Relaxed crystal structures

Ag4AlTe2I3 (I-4m2), relaxed in r2SCAN+rVV10:
{"group": "I-4m2", "cell": {"a": 4.403, "c": 33.72}, "sites": [["Al", "2a", 0, 0, 0], ["Te", "4f", 0, 0.5, 0.0444], ["Ag", "4e", 0, 0, 0.5928], ["I", "4f", 0, 0.5, 0.646], ["Ag", "4e", 0, 0, 0.198], ["I", "2c", 0, 0.5, 0.25]]}

AgAlTe2 (P-4m2), relaxed in r2SCAN+rVV10:
{"group": "P-4m2", "cell": {"a": 4.301, "c": 6.534}, "sites": [["Al", "1a", 0, 0, 0], ["Ag", "1c", 0.5, 0.5, 0.5], ["Te", "2g", 0, 0.5, 0.2355]]}

Li4Al2SbTe2I3 (P-4m2), relaxed in r2SCAN+rVV10:
{"group": "P-4m2", "cell": {"a": 4.34, "c": 19.414}, "sites": [["Sb", "1a", 0, 0, 0], ["Al", "2g", 0, 0.5, 0.0791], ["Te", "2f", 0.5, 0.5, 0.1583], ["Li", "2g", 0, 0.5, 0.7559], ["I", "2e", 0, 0, 0.3291], ["Li", "2g", 0, 0.5, 0.4146], ["I", "1c", 0.5, 0.5, 0.5]]}

Li4Al3Sb2Te2I3 (I-4m2), relaxed in r2SCAN+rVV10:
{"group": "I-4m2", "cell": {"a": 4.345, "c": 44.935}, "sites": [["Al", "2a", 0, 0, 0], ["Sb", "4f", 0, 0.5, 0.0343], ["Al", "4e", 0, 0, 0.5684], ["Te", "4f", 0, 0.5, 0.6026], ["Li", "4e", 0, 0, 0.1396], ["I", "4f", 0, 0.5, 0.1763], ["Li", "4e", 0, 0, 0.7131], ["I", "2d", 0, 0.5, 0.75]]}

Li3Al2SbTe2Br2 (I-4m2), relaxed in r2SCAN+rVV10:
{"group": "I-4m2", "cell": {"a": 4.276, "c": 30.093}, "sites": [["Sb", "2a", 0, 0, 0], ["Al", "4f", 0, 0.5, 0.0518], ["Te", "4e", 0, 0, 0.6035], ["Li", "4f", 0, 0.5, 0.66], ["Br", "4e", 0, 0, 0.2049], ["Li", "2c", 0, 0.5, 0.25]]}

Li3GaAl2As2Te2Br2 (P-4m2), relaxed in r2SCAN+rVV10:
{"group": "P-4m2", "cell": {"a": 4.098, "c": 18.11}, "sites": [["Ga", "1a", 0, 0, 0], ["As", "2g", 0, 0.5, 0.0767], ["Al", "2f", 0.5, 0.5, 0.1528], ["Te", "2g", 0, 0.5, 0.7583], ["Li", "2e", 0, 0, 0.3396], ["Br", "2g", 0, 0.5, 0.4197], ["Li", "1c", 0.5, 0.5, 0.5]]}

Li3Al3Sb2Te2Br2 (P-4m2), relaxed in r2SCAN+rVV10:
{"group": "P-4m2", "cell": {"a": 4.299, "c": 18.052}, "sites": [["Al", "1a", 0, 0, 0], ["Sb", "2g", 0, 0.5, 0.0863], ["Al", "2f", 0.5, 0.5, 0.1721], ["Te", "2g", 0, 0.5, 0.742], ["Li", "2e", 0, 0, 0.3514], ["Br", "2g", 0, 0.5, 0.4257], ["Li", "1c", 0.5, 0.5, 0.5]]}

Li3Al3SbAsTe2Br2 (Pmm2), relaxed in r2SCAN+rVV10:
{"group": "Pmm2", "cell": {"a": 4.202, "b": 4.193, "c": 18.117}, "sites": [["Al", "1a", 0, 0, 0], ["Sb", "1b", 0, 0.5, 0.0878], ["Al", "1d", 0.5, 0.5, 0.1751], ["Te", "1c", 0.5, 0, 0.2625], ["Li", "1a", 0, 0, 0.3583], ["Br", "1b", 0, 0.5, 0.4356], ["Li", "1d", 0.5, 0.5, 0.5129], ["Br", "1c", 0.5, 0, 0.5904], ["Li", "1a", 0, 0, 0.6675], ["Te", "1b", 0, 0.5, 0.7633], ["Al", "1d", 0.5, 0.5, 0.8502], ["As", "1c", 0.5, 0, 0.925]]}

NaLi2Al3Sb2Te2Br2 (P-4m2), relaxed in r2SCAN+rVV10:
{"group": "P-4m2", "cell": {"a": 4.312, "c": 18.898}, "sites": [["Al", "1a", 0, 0, 0], ["Sb", "2g", 0, 0.5, 0.0822], ["Al", "2f", 0.5, 0.5, 0.164], ["Te", "2g", 0, 0.5, 0.7543], ["Li", "2e", 0, 0, 0.3348], ["Br", "2g", 0, 0.5, 0.4063], ["Na", "1c", 0.5, 0.5, 0.5]]}

NaLi2Al3Sb2Te2Br2 (Pmc21), relaxed in r2SCAN+rVV10:
{"group": "Pmc2_1", "cell": {"a": 4.301, "b": 22.859, "c": 7.15}, "sites": [["Al", "2a", 0, 0.0555, -0.0166], ["Sb", "2a", 0, 0.054, 0.3571], ["Al", "2b", 0.5, 0.1098, 0.4818], ["Sb", "2b", 0.5, 0.1113, 0.8566], ["Al", "2b", 0.5, 0.2184, 0], ["Te", "2b", 0.5, 0.2182, 0.3663], ["Li", "2a", 0, 0.2784, 0.4973], ["Te", "2a", 0, 0.2769, 0.8854], ["Li", "2a", 0, 0.388, 0.0541], ["Br", "2a", 0, 0.3832, 0.4023], ["Na", "2b", 0.5, 0.4422, 0.56], ["Br", "2b", 0.5, 0.4392, 0.9534]]}

NaLi2Al3Sb2Te2Br2 (P3m1), relaxed in r2SCAN+rVV10:
{"group": "P3m1", "cell": {"a": 4.351, "c": 20.943}, "sites": [["Te", "1a", 0, 0, 0], ["Al", "1a", 0, 0, 0.1206], ["Sb", "1b", "1/3", "2/3", 0.1658], ["Al", "1b", "1/3", "2/3", 0.2909], ["Sb", "1c", "2/3", "1/3", 0.3355], ["Al", "1c", "2/3", "1/3", 0.4603], ["Te", "1b", "1/3", "2/3", 0.512], ["Li", "1b", "1/3", "2/3", 0.6501], ["Br", "1c", "2/3", "1/3", 0.678], ["Na", "1a", 0, 0, 0.7866], ["Br", "1b", "1/3", "2/3", 0.8346], ["Li", "1b", "1/3", "2/3", 0.9568]]}
